Relaxed structures from a DFT study of Ag on Nb's site at the 1/2⟨111⟩ edge dislocation in Nb (Im-3m)

They can include metastable forms and reference structures, such as a clean host or a free molecule. Learned potentials proposed many of the starting structures, and made any amorphous part.

The defect in the dipole's cell (AgNb413), relaxed in PBEsol with the first 233 atoms held:
414
Lattice="32.6508 0 0 0.5205 27.8185 -2.6723 0 0 8.0168" pbc="T T T"
Nb 3.41 17.716 -1.375
Nb 6.192 17.789 -1.361
Nb 11.879 22.409 -1.353
Nb 14.924 26.809 -1.356
Nb 11.954 26.943 -1.353
Nb 9.033 27.004 -1.351
Nb 8.995 17.804 -1.336
Nb 11.789 17.762 -1.32
Nb 3.279 22.367 -1.34
Nb 6.155 22.422 -1.344
Nb 9.017 22.437 -1.348
Nb 32.827 26.71 -1.335
Nb 3.171 26.859 -1.346
Nb 6.121 26.969 -1.348
Nb 3.302 5.685 -0.053
Nb 6.39 5.885 -0.086
Nb 30.233 0.993 -0.014
Nb 0.581 1.146 -0.026
Nb 15.481 1.141 0.003
Nb 3.584 1.307 -0.032
Nb 12.477 1.31 0.004
Nb 6.557 1.438 -0.029
Nb 9.505 1.443 -0.002
Nb 21.5 5.403 -0.008
Nb 24.36 5.384 -0.013
Nb 27.224 5.407 -0.016
Nb 18.624 5.462 0.002
Nb 30.104 5.469 -0.021
Nb 0.351 5.561 -0.037
Nb 15.724 5.557 0.021
Nb 12.765 5.692 0.037
Nb 16.091 10.279 -0.03
Nb 32.67 10.267 0.012
Nb 2.693 10.448 0
Nb 13.425 10.468 -0.014
Nb 5.356 10.669 -0.003
Nb 10.761 10.688 -0.009
Nb 8.059 10.792 -0.005
Nb 2.559 15.285 -0.034
Nb 5.293 15.411 -0.029
Nb 10.831 15.423 0.014
Nb 8.061 15.461 -0.008
Nb 2.405 20.04 -0.023
Nb 5.227 20.105 -0.019
Nb 8.063 20.132 -0.009
Nb 10.899 20.116 -0.001
Nb 2.25 24.59 0.007
Nb 5.172 24.683 -0.001
Nb 8.065 24.728 -0.011
Nb 10.952 24.707 -0.021
Nb 9.659 5.895 0.06
Nb 4.67 8.166 1.25
Nb 7.227 8.385 1.241
Nb 20.5 3.145 1.339
Nb 23.394 3.094 1.328
Nb 26.281 3.11 1.319
Nb 17.57 3.249 1.349
Nb 29.187 3.184 1.31
Nb 32.135 3.3 1.299
Nb 2.482 3.455 1.286
Nb 5.515 3.633 1.29
Nb 8.533 3.694 1.328
Nb 20.587 7.726 1.312
Nb 23.418 7.691 1.316
Nb 26.255 7.699 1.328
Nb 29.085 7.746 1.334
Nb 17.778 7.8 1.318
Nb 31.895 7.833 1.331
Nb 15.009 7.916 1.344
Nb 2.006 7.959 1.305
Nb 1.711 12.812 1.332
Nb 4.395 12.996 1.317
Nb 12.624 12.958 1.338
Nb 7.131 13.103 1.322
Nb 9.905 13.091 1.343
Nb 4.333 17.747 1.3
Nb 7.125 17.8 1.319
Nb 9.928 17.796 1.343
Nb 4.239 22.39 1.33
Nb 7.11 22.431 1.327
Nb 9.97 22.432 1.323
Nb 1.178 26.762 1.334
Nb 4.16 26.903 1.324
Nb 12.938 26.906 1.319
Nb 7.095 26.991 1.324
Nb 10.002 26.994 1.32
Nb 14.587 3.4 1.363
Nb 11.556 3.588 1.361
Nb 12.324 8.103 1.392
Nb 9.76 8.363 1.449
Nb 1.583 1.199 2.643
Nb 4.579 1.356 2.639
Nb 7.54 1.46 2.65
Nb 31.067 5.497 2.647
Nb 1.327 5.598 2.631
Nb 4.307 5.744 2.611
Nb 7.445 5.911 2.619
Nb 3.465 15.334 2.638
Nb 6.213 15.436 2.649
Nb 3.344 20.066 2.65
Nb 11.918 24.685 2.648
Nb 31.23 1.042 2.654
Nb 16.484 1.085 2.673
Nb 13.477 1.254 2.675
Nb 10.491 1.409 2.674
Nb 19.585 5.438 2.669
Nb 22.454 5.392 2.662
Nb 25.314 5.388 2.658
Nb 28.182 5.424 2.655
Nb 16.697 5.521 2.687
Nb 13.761 5.641 2.702
Nb 10.708 5.841 2.738
Nb 30.86 10.171 2.688
Nb 0.913 10.322 2.68
Nb 14.311 10.4 2.653
Nb 3.578 10.52 2.668
Nb 11.655 10.622 2.663
Nb 6.257 10.727 2.669
Nb 8.96 10.781 2.669
Nb 11.748 15.392 2.689
Nb 8.987 15.458 2.673
Nb 6.172 20.118 2.656
Nb 9.008 20.131 2.667
Nb 11.842 20.102 2.672
Nb 3.228 24.626 2.676
Nb 6.139 24.705 2.668
Nb 9.026 24.729 2.659
Nb 5.519 8.267 3.889
Nb 21.468 3.121 4.008
Nb 24.356 3.092 3.997
Nb 27.246 3.13 3.988
Nb 18.552 3.208 4.018
Nb 30.165 3.218 3.98
Nb 0.478 3.348 3.967
Nb 15.587 3.345 4.031
Nb 3.492 3.516 3.958
Nb 12.568 3.525 4.036
Nb 6.523 3.672 3.973
Nb 9.539 3.677 4.014
Nb 21.529 7.71 3.985
Nb 24.364 7.689 3.992
Nb 27.2 7.711 4.003
Nb 18.711 7.77 3.987
Nb 30.025 7.771 4.008
Nb 0.172 7.871 3.996
Nb 15.926 7.873 4.006
Nb 2.905 8.016 3.965
Nb 13.208 8.029 4.043
Nb 8.07 8.384 3.988
Nb 2.602 12.876 4
Nb 13.518 12.897 4.004
Nb 5.299 13.046 3.986
Nb 8.057 13.111 4.001
Nb 10.819 13.059 4.019
Nb 2.492 17.678 3.969
Nb 5.261 17.772 3.977
Nb 8.06 17.805 4
Nb 10.86 17.782 4.021
Nb 2.317 22.342 4.008
Nb 5.198 22.408 4.001
Nb 8.063 22.436 3.999
Nb 10.923 22.423 3.994
Nb 2.176 26.812 4.002
Nb 5.144 26.94 3.997
Nb 13.928 26.86 3.991
Nb 8.065 27.003 3.995
Nb 10.976 26.972 3.992
Nb 10.613 8.295 4.126
Nb 32.231 1.093 5.322
Nb 14.479 1.197 5.348
Nb 2.585 1.254 5.315
Nb 5.571 1.402 5.312
Nb 11.483 1.362 5.349
Nb 8.523 1.462 5.334
Nb 20.543 5.418 5.339
Nb 23.407 5.386 5.333
Nb 26.268 5.395 5.329
Nb 29.142 5.445 5.326
Nb 32.032 5.528 5.313
Nb 2.31 5.639 5.299
Nb 5.342 5.82 5.266
Nb 15.199 10.337 5.321
Nb 1.804 10.383 5.349
Nb 12.541 10.544 5.335
Nb 4.464 10.599 5.34
Nb 9.86 10.743 5.339
Nb 7.158 10.771 5.339
Nb 1.658 15.23 5.313
Nb 4.376 15.377 5.312
Nb 7.136 15.454 5.328
Nb 4.285 20.088 5.324
Nb 7.117 20.128 5.332
Nb 9.954 20.126 5.343
Nb 4.203 24.656 5.346
Nb 7.102 24.72 5.337
Nb 9.988 24.722 5.328
Nb 12.888 24.658 5.317
Nb 17.661 5.49 5.352
Nb 14.746 5.596 5.37
Nb 11.752 5.76 5.393
Nb 8.58 5.912 5.356
Nb 31.768 10.217 5.36
Nb 9.91 15.445 5.353
Nb 12.66 15.353 5.362
Nb 1.266 24.55 5.356
Nb 31.147 3.257 6.648
Nb 1.477 3.4 6.634
Nb 4.504 3.579 6.631
Nb 3.794 8.084 6.621
Nb 6.368 8.347 6.551
Nb 22.432 3.104 6.676
Nb 25.318 3.097 6.667
Nb 19.529 3.174 6.687
Nb 28.215 3.155 6.657
Nb 16.581 3.294 6.699
Nb 13.58 3.459 6.709
Nb 10.547 3.64 6.699
Nb 7.53 3.692 6.659
Nb 19.647 7.746 6.658
Nb 22.473 7.699 6.658
Nb 25.31 7.691 6.669
Nb 28.143 7.726 6.677
Nb 16.848 7.834 6.669
Nb 30.961 7.8 6.679
Nb 1.093 7.912 6.66
Nb 14.101 7.968 6.701
Nb 8.903 8.386 6.742
Nb 0.82 12.751 6.68
Nb 3.497 12.938 6.667
Nb 11.725 13.014 6.689
Nb 6.211 13.083 6.66
Nb 8.982 13.107 6.681
Nb 11.458 8.194 6.768
Nb 25.296 17.071 -1.364
Nb 27.959 17.229 -1.364
Nb 30.631 17.417 -1.366
Nb 0.671 17.585 -1.377
Nb 23.874 21.882 -1.362
Nb 20.642 22.065 -1.41
Nb 14.754 22.349 -1.362
Nb 17.651 22.25 -1.373
Nb 20.94 26.454 -1.36
Nb 17.938 26.641 -1.361
Nb 22.572 17.071 -1.34
Nb 19.897 17.303 -1.349
Nb 17.228 17.495 -1.33
Nb 14.54 17.654 -1.318
Nb 27.122 22.009 -1.29
Nb 30.13 22.173 -1.31
Nb 33.045 22.276 -1.331
Nb 23.889 26.346 -1.338
Nb 26.833 26.409 -1.315
Nb 29.822 26.558 -1.324
Nb 21.815 19.55 -0.205
Nb 19.212 19.804 -0.054
Nb 21.441 0.848 0
Nb 24.346 0.81 -0.005
Nb 27.265 0.871 -0.008
Nb 18.489 0.972 -0.002
Nb 21.574 10.048 -0.039
Nb 24.373 10.016 -0.02
Nb 27.172 10.044 0.002
Nb 18.806 10.134 -0.042
Nb 29.945 10.131 0.013
Nb 24.378 14.726 -0.026
Nb 21.617 14.755 -0.023
Nb 27.141 14.771 -0.01
Nb 18.922 14.943 -0.018
Nb 29.831 14.935 -0.021
Nb 16.251 15.128 0
Nb 32.511 15.112 -0.028
Nb 13.562 15.303 0.015
Nb 24.369 19.431 0.037
Nb 29.537 19.788 0.021
Nb 32.265 19.929 -0.018
Nb 16.488 19.966 -0.007
Nb 13.713 20.062 0.002
Nb 22.891 24.123 -0.02
Nb 25.903 24.135 0.019
Nb 19.853 24.294 -0.044
Nb 28.935 24.3 0.032
Nb 16.829 24.496 -0.043
Nb 31.942 24.462 0.02
Nb 13.863 24.63 -0.03
Nb 26.907 19.568 0.072
Nb 20.694 12.44 1.291
Nb 23.453 12.368 1.305
Nb 26.226 12.382 1.329
Nb 28.974 12.479 1.339
Nb 17.977 12.586 1.301
Nb 31.681 12.632 1.339
Nb 15.299 12.767 1.317
Nb 23.472 17.052 1.311
Nb 26.164 17.117 1.311
Nb 20.789 17.221 1.322
Nb 28.85 17.296 1.312
Nb 18.123 17.437 1.334
Nb 31.521 17.479 1.3
Nb 1.577 17.633 1.295
Nb 21.726 21.967 1.259
Nb 18.65 22.191 1.291
Nb 31.112 22.209 1.348
Nb 1.358 22.311 1.337
Nb 15.714 22.319 1.306
Nb 12.835 22.395 1.318
Nb 24.87 26.347 1.347
Nb 21.926 26.4 1.316
Nb 18.942 26.582 1.308
Nb 30.826 26.611 1.346
Nb 15.93 26.756 1.314
Nb 15.445 17.606 1.351
Nb 12.709 17.732 1.355
Nb 25.015 21.884 1.364
Nb 28.147 22.07 1.363
Nb 27.828 26.458 1.356
Nb 22.644 19.459 2.498
Nb 22.507 10.028 2.639
Nb 19.725 10.099 2.63
Nb 16.989 10.226 2.637
Nb 22.542 14.749 2.64
Nb 25.318 14.699 2.639
Nb 19.812 14.869 2.644
Nb 30.726 14.993 2.649
Nb 0.757 15.174 2.643
Nb 20.102 19.733 2.609
Nb 17.406 19.919 2.639
Nb 20.861 24.23 2.629
Nb 17.83 24.438 2.623
Nb 14.845 24.593 2.638
Nb 22.412 0.826 2.671
Nb 25.315 0.822 2.668
Nb 19.48 0.925 2.669
Nb 28.249 0.908 2.664
Nb 25.309 10.022 2.66
Nb 28.103 10.065 2.68
Nb 28.04 14.825 2.658
Nb 17.145 15.07 2.667
Nb 14.464 15.248 2.683
Nb 27.75 19.658 2.723
Nb 30.436 19.848 2.666
Nb 0.539 19.969 2.651
Nb 14.644 20.033 2.674
Nb 23.88 24.091 2.669
Nb 26.915 24.174 2.699
Nb 29.946 24.36 2.7
Nb 32.934 24.51 2.687
Nb 25.176 19.444 2.815
Nb 22.785 21.877 3.949
Nb 19.64 22.146 3.946
Nb 21.611 12.41 3.966
Nb 24.378 12.364 3.989
Nb 27.147 12.408 4.007
Nb 18.878 12.531 3.97
Nb 29.88 12.525 4.013
Nb 16.189 12.705 3.984
Nb 32.575 12.693 4.009
Nb 24.374 17.012 3.966
Nb 21.659 17.152 3.99
Nb 27.067 17.176 3.981
Nb 19.015 17.369 4.002
Nb 29.744 17.36 3.976
Nb 32.417 17.534 3.97
Nb 16.337 17.552 4.014
Nb 13.624 17.697 4.028
Nb 29.161 22.134 4.029
Nb 32.079 22.246 4.018
Nb 16.682 22.288 3.965
Nb 13.792 22.372 3.986
Nb 22.91 26.361 3.997
Nb 25.846 26.369 4.027
Nb 19.946 26.513 3.982
Nb 28.824 26.507 4.025
Nb 16.935 26.698 3.986
Nb 31.83 26.664 4.015
Nb 26.128 21.956 4.051
Nb 20.874 19.663 5.229
Nb 23.38 0.811 5.342
Nb 26.287 0.842 5.339
Nb 20.464 0.883 5.344
Nb 29.237 0.949 5.336
Nb 17.49 1.027 5.345
Nb 23.439 10.022 5.317
Nb 26.241 10.029 5.341
Nb 20.648 10.07 5.302
Nb 17.895 10.181 5.304
Nb 23.461 14.727 5.313
Nb 20.723 14.833 5.311
Nb 26.221 14.752 5.33
Nb 28.935 14.879 5.327
Nb 18.034 15.006 5.333
Nb 31.616 15.053 5.319
Ag 23.491 19.332 5.28
Nb 18.281 19.873 5.31
Nb 31.336 19.887 5.334
Nb 1.473 20.005 5.322
Nb 15.577 20 5.34
Nb 12.775 20.085 5.345
Nb 21.885 24.146 5.3
Nb 18.833 24.374 5.296
Nb 15.831 24.549 5.306
Nb 29.024 10.099 5.357
Nb 15.36 15.19 5.35
Nb 28.664 19.734 5.366
Nb 24.89 24.091 5.363
Nb 27.929 24.242 5.376
Nb 30.947 24.416 5.371
Nb 26.111 19.521 5.45
Nb 22.531 12.385 6.641
Nb 19.783 12.484 6.636
Nb 25.302 12.371 6.667
Nb 28.062 12.439 6.68
Nb 17.083 12.645 6.65
Nb 30.783 12.576 6.685
Nb 14.409 12.831 6.667

The defect in the dipole's cell (AgNb413), relaxed in PBEsol with the first 233 atoms held:
414
Lattice="32.6508 0 0 0.5205 27.8185 -2.6723 0 0 8.0168" pbc="T T T"
Nb 3.41 17.716 -1.375
Nb 6.192 17.789 -1.361
Nb 11.954 26.943 -1.353
Nb 9.033 27.004 -1.351
Nb 8.995 17.804 -1.336
Nb 3.279 22.367 -1.34
Nb 6.155 22.422 -1.344
Nb 9.017 22.437 -1.348
Nb 32.827 26.71 -1.335
Nb 3.171 26.859 -1.346
Nb 6.121 26.969 -1.348
Nb 3.302 5.685 -0.053
Nb 6.39 5.885 -0.086
Nb 30.233 0.993 -0.014
Nb 0.581 1.146 -0.026
Nb 15.481 1.141 0.003
Nb 3.584 1.307 -0.032
Nb 12.477 1.31 0.004
Nb 6.557 1.438 -0.029
Nb 9.505 1.443 -0.002
Nb 21.5 5.403 -0.008
Nb 24.36 5.384 -0.013
Nb 27.224 5.407 -0.016
Nb 18.624 5.462 0.002
Nb 30.104 5.469 -0.021
Nb 0.351 5.561 -0.037
Nb 15.724 5.557 0.021
Nb 12.765 5.692 0.037
Nb 29.946 10.129 0.016
Nb 32.67 10.267 0.012
Nb 2.693 10.448 0
Nb 13.425 10.468 -0.014
Nb 5.356 10.669 -0.003
Nb 10.761 10.688 -0.009
Nb 8.059 10.792 -0.005
Nb 2.559 15.285 -0.034
Nb 5.293 15.411 -0.029
Nb 10.831 15.423 0.014
Nb 8.061 15.461 -0.008
Nb 2.405 20.04 -0.023
Nb 5.227 20.105 -0.019
Nb 8.063 20.132 -0.009
Nb 10.899 20.116 -0.001
Nb 2.25 24.59 0.007
Nb 5.172 24.683 -0.001
Nb 8.065 24.728 -0.011
Nb 10.952 24.707 -0.021
Nb 9.659 5.895 0.06
Nb 4.67 8.166 1.25
Nb 7.227 8.385 1.241
Nb 20.5 3.145 1.339
Nb 23.394 3.094 1.328
Nb 26.281 3.11 1.319
Nb 17.57 3.249 1.349
Nb 29.187 3.184 1.31
Nb 32.135 3.3 1.299
Nb 2.482 3.455 1.286
Nb 5.515 3.633 1.29
Nb 8.533 3.694 1.328
Nb 20.587 7.726 1.312
Nb 23.418 7.691 1.316
Nb 26.255 7.699 1.328
Nb 29.085 7.746 1.334
Nb 17.778 7.8 1.318
Nb 31.895 7.833 1.331
Nb 15.009 7.916 1.344
Nb 2.006 7.959 1.305
Nb 1.711 12.812 1.332
Nb 4.395 12.996 1.317
Nb 12.624 12.958 1.338
Nb 7.131 13.103 1.322
Nb 9.905 13.091 1.343
Nb 1.579 17.634 1.296
Nb 4.333 17.747 1.3
Nb 7.125 17.8 1.319
Nb 9.928 17.796 1.343
Nb 1.353 22.313 1.34
Nb 4.239 22.39 1.33
Nb 7.11 22.431 1.327
Nb 9.97 22.432 1.323
Nb 1.178 26.762 1.334
Nb 4.16 26.903 1.324
Nb 12.938 26.906 1.319
Nb 7.095 26.991 1.324
Nb 10.002 26.994 1.32
Nb 14.587 3.4 1.363
Nb 11.556 3.588 1.361
Nb 12.324 8.103 1.392
Nb 9.76 8.363 1.449
Nb 1.583 1.199 2.643
Nb 4.579 1.356 2.639
Nb 7.54 1.46 2.65
Nb 31.067 5.497 2.647
Nb 1.327 5.598 2.631
Nb 4.307 5.744 2.611
Nb 7.445 5.911 2.619
Nb 0.761 15.171 2.644
Nb 3.465 15.334 2.638
Nb 6.213 15.436 2.649
Nb 3.344 20.066 2.65
Nb 11.918 24.685 2.648
Nb 31.23 1.042 2.654
Nb 13.477 1.254 2.675
Nb 10.491 1.409 2.674
Nb 19.585 5.438 2.669
Nb 22.454 5.392 2.662
Nb 25.314 5.388 2.658
Nb 28.182 5.424 2.655
Nb 16.697 5.521 2.687
Nb 13.761 5.641 2.702
Nb 10.708 5.841 2.738
Nb 30.86 10.171 2.688
Nb 0.913 10.322 2.68
Nb 14.311 10.4 2.653
Nb 3.578 10.52 2.668
Nb 11.655 10.622 2.663
Nb 6.257 10.727 2.669
Nb 8.96 10.781 2.669
Nb 11.748 15.392 2.689
Nb 8.987 15.458 2.673
Nb 6.172 20.118 2.656
Nb 9.008 20.131 2.667
Nb 32.925 24.504 2.688
Nb 3.228 24.626 2.676
Nb 6.139 24.705 2.668
Nb 9.026 24.729 2.659
Nb 5.519 8.267 3.889
Nb 21.468 3.121 4.008
Nb 24.356 3.092 3.997
Nb 27.246 3.13 3.988
Nb 18.552 3.208 4.018
Nb 30.165 3.218 3.98
Nb 0.478 3.348 3.967
Nb 15.587 3.345 4.031
Nb 3.492 3.516 3.958
Nb 12.568 3.525 4.036
Nb 6.523 3.672 3.973
Nb 9.539 3.677 4.014
Nb 21.529 7.71 3.985
Nb 24.364 7.689 3.992
Nb 27.2 7.711 4.003
Nb 18.711 7.77 3.987
Nb 30.025 7.771 4.008
Nb 0.172 7.871 3.996
Nb 15.926 7.873 4.006
Nb 2.905 8.016 3.965
Nb 13.208 8.029 4.043
Nb 8.07 8.384 3.988
Nb 32.579 12.689 4.011
Nb 2.602 12.876 4
Nb 5.299 13.046 3.986
Nb 8.057 13.111 4.001
Nb 10.819 13.059 4.019
Nb 2.492 17.678 3.969
Nb 5.261 17.772 3.977
Nb 8.06 17.805 4
Nb 10.86 17.782 4.021
Nb 2.317 22.342 4.008
Nb 5.198 22.408 4.001
Nb 8.063 22.436 3.999
Nb 10.923 22.423 3.994
Nb 31.825 26.657 4.012
Nb 2.176 26.812 4.002
Nb 5.144 26.94 3.997
Nb 13.928 26.86 3.991
Nb 8.065 27.003 3.995
Nb 10.976 26.972 3.992
Nb 10.613 8.295 4.126
Nb 29.24 0.946 5.333
Nb 32.231 1.093 5.322
Nb 14.479 1.197 5.348
Nb 2.585 1.254 5.315
Nb 5.571 1.402 5.312
Nb 11.483 1.362 5.349
Nb 8.523 1.462 5.334
Nb 20.543 5.418 5.339
Nb 23.407 5.386 5.333
Nb 26.268 5.395 5.329
Nb 29.142 5.445 5.326
Nb 32.032 5.528 5.313
Nb 2.31 5.639 5.299
Nb 5.342 5.82 5.266
Nb 15.199 10.337 5.321
Nb 1.804 10.383 5.349
Nb 12.541 10.544 5.335
Nb 4.464 10.599 5.34
Nb 9.86 10.743 5.339
Nb 7.158 10.771 5.339
Nb 1.658 15.23 5.313
Nb 4.376 15.377 5.312
Nb 7.136 15.454 5.328
Nb 1.47 20.009 5.324
Nb 4.285 20.088 5.324
Nb 7.117 20.128 5.332
Nb 9.954 20.126 5.343
Nb 4.203 24.656 5.346
Nb 7.102 24.72 5.337
Nb 9.988 24.722 5.328
Nb 17.661 5.49 5.352
Nb 14.746 5.596 5.37
Nb 11.752 5.76 5.393
Nb 8.58 5.912 5.356
Nb 31.768 10.217 5.36
Nb 9.91 15.445 5.353
Nb 1.266 24.55 5.356
Nb 31.147 3.257 6.648
Nb 1.477 3.4 6.634
Nb 4.504 3.579 6.631
Nb 3.794 8.084 6.621
Nb 6.368 8.347 6.551
Nb 22.432 3.104 6.676
Nb 25.318 3.097 6.667
Nb 19.529 3.174 6.687
Nb 28.215 3.155 6.657
Nb 16.581 3.294 6.699
Nb 13.58 3.459 6.709
Nb 10.547 3.64 6.699
Nb 7.53 3.692 6.659
Nb 19.647 7.746 6.658
Nb 22.473 7.699 6.658
Nb 25.31 7.691 6.669
Nb 28.143 7.726 6.677
Nb 16.848 7.834 6.669
Nb 30.961 7.8 6.679
Nb 1.093 7.912 6.66
Nb 14.101 7.968 6.701
Nb 8.903 8.386 6.742
Nb 0.82 12.751 6.68
Nb 3.497 12.938 6.667
Nb 11.725 13.014 6.689
Nb 6.211 13.083 6.66
Nb 8.982 13.107 6.681
Nb 11.458 8.194 6.768
Nb 22.568 17.087 -1.368
Nb 25.259 17.079 -1.358
Nb 27.959 17.229 -1.356
Nb 19.894 17.287 -1.358
Nb 30.626 17.422 -1.367
Nb 0.668 17.585 -1.375
Nb 20.709 22.038 -1.406
Nb 17.673 22.235 -1.382
Nb 11.878 22.415 -1.352
Nb 14.752 22.352 -1.363
Nb 20.937 26.445 -1.354
Nb 17.943 26.637 -1.361
Nb 14.933 26.81 -1.356
Nb 17.226 17.495 -1.339
Nb 14.535 17.652 -1.32
Nb 11.784 17.76 -1.319
Nb 23.937 21.881 -1.349
Nb 27.138 22.012 -1.295
Nb 30.134 22.166 -1.318
Nb 33.044 22.278 -1.329
Nb 23.887 26.349 -1.327
Nb 26.837 26.418 -1.314
Nb 29.827 26.56 -1.323
Nb 21.765 19.519 -0.204
Nb 19.203 19.798 -0.057
Nb 21.438 0.85 0.002
Nb 24.344 0.814 0
Nb 27.267 0.874 -0.006
Nb 18.489 0.971 0
Nb 21.578 10.045 -0.04
Nb 24.375 10.02 -0.022
Nb 27.174 10.043 0.003
Nb 18.809 10.134 -0.044
Nb 16.091 10.276 -0.032
Nb 24.399 14.695 -0.042
Nb 21.627 14.781 -0.041
Nb 27.136 14.78 -0.013
Nb 18.914 14.924 -0.028
Nb 29.833 14.935 -0.02
Nb 16.251 15.129 -0.003
Nb 32.512 15.115 -0.026
Nb 13.561 15.3 0.013
Nb 29.527 19.793 0.007
Nb 32.26 19.93 -0.014
Nb 16.484 19.964 -0.029
Nb 13.708 20.064 0.002
Nb 22.882 24.106 -0.006
Nb 25.916 24.139 0.026
Nb 19.859 24.289 -0.042
Nb 28.944 24.306 0.031
Nb 16.839 24.49 -0.046
Nb 31.942 24.462 0.02
Nb 13.867 24.633 -0.032
Nb 24.302 19.428 0.097
Nb 26.873 19.579 0.08
Nb 20.696 12.441 1.287
Nb 23.455 12.37 1.304
Nb 26.228 12.386 1.327
Nb 28.974 12.479 1.34
Nb 17.977 12.581 1.298
Nb 31.681 12.633 1.34
Nb 15.298 12.765 1.315
Nb 23.465 17.019 1.29
Nb 26.162 17.127 1.31
Nb 20.762 17.213 1.307
Nb 28.852 17.295 1.309
Nb 18.119 17.429 1.327
Nb 31.519 17.48 1.302
Nb 15.431 17.602 1.343
Nb 21.748 21.918 1.268
Nb 18.656 22.194 1.275
Nb 15.713 22.326 1.297
Nb 12.832 22.397 1.317
Nb 21.926 26.393 1.326
Nb 18.95 26.566 1.314
Nb 30.83 26.612 1.346
Nb 15.936 26.753 1.316
Nb 12.703 17.732 1.355
Nb 25.106 21.927 1.364
Nb 28.167 22.084 1.366
Nb 31.104 22.207 1.352
Nb 24.865 26.353 1.356
Nb 27.83 26.463 1.356
Nb 22.507 10.033 2.636
Nb 19.727 10.1 2.627
Nb 16.99 10.226 2.634
Nb 22.542 14.748 2.628
Nb 25.305 14.734 2.649
Nb 19.821 14.886 2.637
Nb 30.724 14.994 2.65
Ag 22.605 19.386 2.553
Nb 19.979 19.733 2.572
Nb 17.362 19.921 2.642
Nb 20.887 24.195 2.626
Nb 17.837 24.43 2.626
Nb 14.848 24.594 2.637
Nb 22.409 0.823 2.674
Nb 25.313 0.824 2.67
Nb 19.48 0.921 2.674
Nb 28.249 0.909 2.666
Nb 16.491 1.081 2.676
Nb 25.308 10.021 2.66
Nb 28.101 10.07 2.681
Nb 28.036 14.827 2.657
Nb 17.139 15.065 2.662
Nb 14.461 15.246 2.681
Nb 27.772 19.663 2.714
Nb 30.417 19.84 2.672
Nb 0.54 19.97 2.654
Nb 14.643 20.035 2.67
Nb 11.835 20.104 2.674
Nb 23.896 24.095 2.686
Nb 26.926 24.195 2.705
Nb 29.946 24.363 2.704
Nb 25.231 19.476 2.775
Nb 19.654 22.12 3.934
Nb 21.613 12.41 3.959
Nb 24.38 12.367 3.983
Nb 27.147 12.409 4.002
Nb 18.879 12.531 3.962
Nb 29.882 12.524 4.014
Nb 16.191 12.703 3.981
Nb 13.517 12.894 4.001
Nb 21.669 17.131 3.993
Nb 24.392 17.054 3.977
Nb 27.066 17.167 3.982
Nb 19.004 17.367 3.99
Nb 29.738 17.356 3.983
Nb 16.328 17.548 4.015
Nb 32.418 17.535 3.97
Nb 13.623 17.695 4.027
Nb 22.836 21.917 3.955
Nb 29.143 22.127 4.041
Nb 32.077 22.24 4.02
Nb 16.681 22.29 3.972
Nb 13.793 22.378 3.987
Nb 22.906 26.368 4.005
Nb 25.848 26.382 4.032
Nb 19.947 26.504 3.988
Nb 28.825 26.509 4.025
Nb 16.94 26.695 3.985
Nb 26.094 21.948 4.065
Nb 20.947 19.635 5.148
Nb 23.375 0.813 5.345
Nb 26.287 0.846 5.339
Nb 20.461 0.879 5.347
Nb 17.493 1.021 5.346
Nb 23.44 10.021 5.315
Nb 26.241 10.029 5.34
Nb 20.648 10.071 5.301
Nb 17.894 10.176 5.303
Nb 23.455 14.735 5.307
Nb 26.23 14.74 5.332
Nb 20.71 14.801 5.315
Nb 28.935 14.879 5.327
Nb 18.028 15.003 5.327
Nb 31.618 15.052 5.319
Nb 15.355 15.186 5.348
Nb 23.519 19.433 5.307
Nb 18.304 19.861 5.296
Nb 31.343 19.886 5.335
Nb 15.561 20.005 5.341
Nb 12.775 20.087 5.348
Nb 21.89 24.164 5.322
Nb 18.853 24.354 5.301
Nb 15.841 24.545 5.305
Nb 12.889 24.663 5.317
Nb 29.026 10.096 5.356
Nb 12.654 15.35 5.361
Nb 26.049 19.498 5.442
Nb 28.639 19.726 5.382
Nb 24.901 24.119 5.358
Nb 27.932 24.245 5.378
Nb 30.947 24.411 5.371
Nb 22.531 12.384 6.638
Nb 19.784 12.48 6.632
Nb 17.081 12.641 6.647
Nb 25.304 12.369 6.663
Nb 28.063 12.44 6.68
Nb 30.783 12.576 6.686
Nb 14.408 12.828 6.666
